Relaxed surfaces of InPb2Te2Br (P21/m)

Miller indices refer to the conventional cell with roughly a = 13.5 Å, b = 4.6 Å, c = 6.5 Å, beta = 96.9°. A slab's termination, or an adsorbate's site, needn't be the most stable one. Unless it was free, the lattice is the bulk crystal's, which may come from another functional.

A (100) slab (2 Br, 2 In, 4 Pb and 4 Te atoms), relaxed in r2SCAN+rVV10:
12
Lattice="4.5789 0 0 0 6.474 0 0 0 26.1191" pbc="T T F"
In 1.145 0.809 7.308
Br 1.145 4.042 7.625
Te 3.434 0.808 9.549
Pb 3.434 4.048 9.707
Pb 1.145 0.807 11.821
Te 1.145 4.044 11.95
Te 3.434 0.807 14.169
Pb 3.434 4.045 14.298
Pb 1.145 0.804 16.412
Te 1.145 4.044 16.57
Br 3.434 0.81 18.495
In 3.434 4.043 18.811

A (001) slab (4 Br, 4 In, 8 Pb and 8 Te atoms), relaxed in r2SCAN+rVV10:
24
Lattice="4.5789 0 0 0 13.4891 0 0 0 25.2467" pbc="T T F"
In 1.145 12.72 7.363
Te 3.434 10.381 7.504
Te 3.434 5.786 7.877
Pb 1.145 8.236 7.882
Pb 1.145 3.666 8.28
Br 3.434 1.451 8.432
Br 1.145 12.596 10.38
Pb 3.434 10.486 10.569
Te 1.145 8.299 10.936
Pb 3.434 5.919 10.959
Te 1.145 3.686 11.322
In 3.434 1.379 11.488
In 1.145 0.178 13.759
Te 3.434 11.361 13.925
Te 3.434 6.747 14.311
Pb 1.145 9.127 14.287
Pb 1.145 4.561 14.677
Br 3.434 2.45 14.866
Br 1.145 0.106 16.814
Pb 3.434 11.38 16.967
Pb 3.434 6.811 17.364
Te 1.145 9.26 17.37
Te 1.145 4.666 17.742
In 3.434 2.326 17.883

A (101) slab (4 Br, 4 In, 8 Pb and 8 Te atoms), relaxed in r2SCAN+rVV10:
24
Lattice="4.5789 0 0 0 15.6484 0 0 0 28.5929" pbc="T T F"
In 1.145 15.605 7.513
Te 3.434 13.593 8.413
Pb 1.145 11.72 9.65
Br 1.145 1.223 10.177
Te 3.434 9.497 10.528
Pb 3.434 14.981 11.196
Pb 1.145 7.669 11.729
Te 1.145 13.072 12.36
Br 3.434 5.684 12.724
In 1.145 3.27 12.961
Pb 3.434 10.829 13.344
Te 3.434 1.121 14.118
Te 1.145 8.928 14.475
Pb 1.145 14.868 15.249
In 3.434 6.779 15.632
Br 1.145 4.364 15.869
Te 3.434 12.625 16.233
Pb 3.434 2.379 16.864
Pb 1.145 10.716 17.397
Te 1.145 0.551 18.065
Br 3.434 8.825 18.416
Pb 3.434 13.977 18.943
Te 1.145 12.104 20.18
In 3.434 10.092 21.08
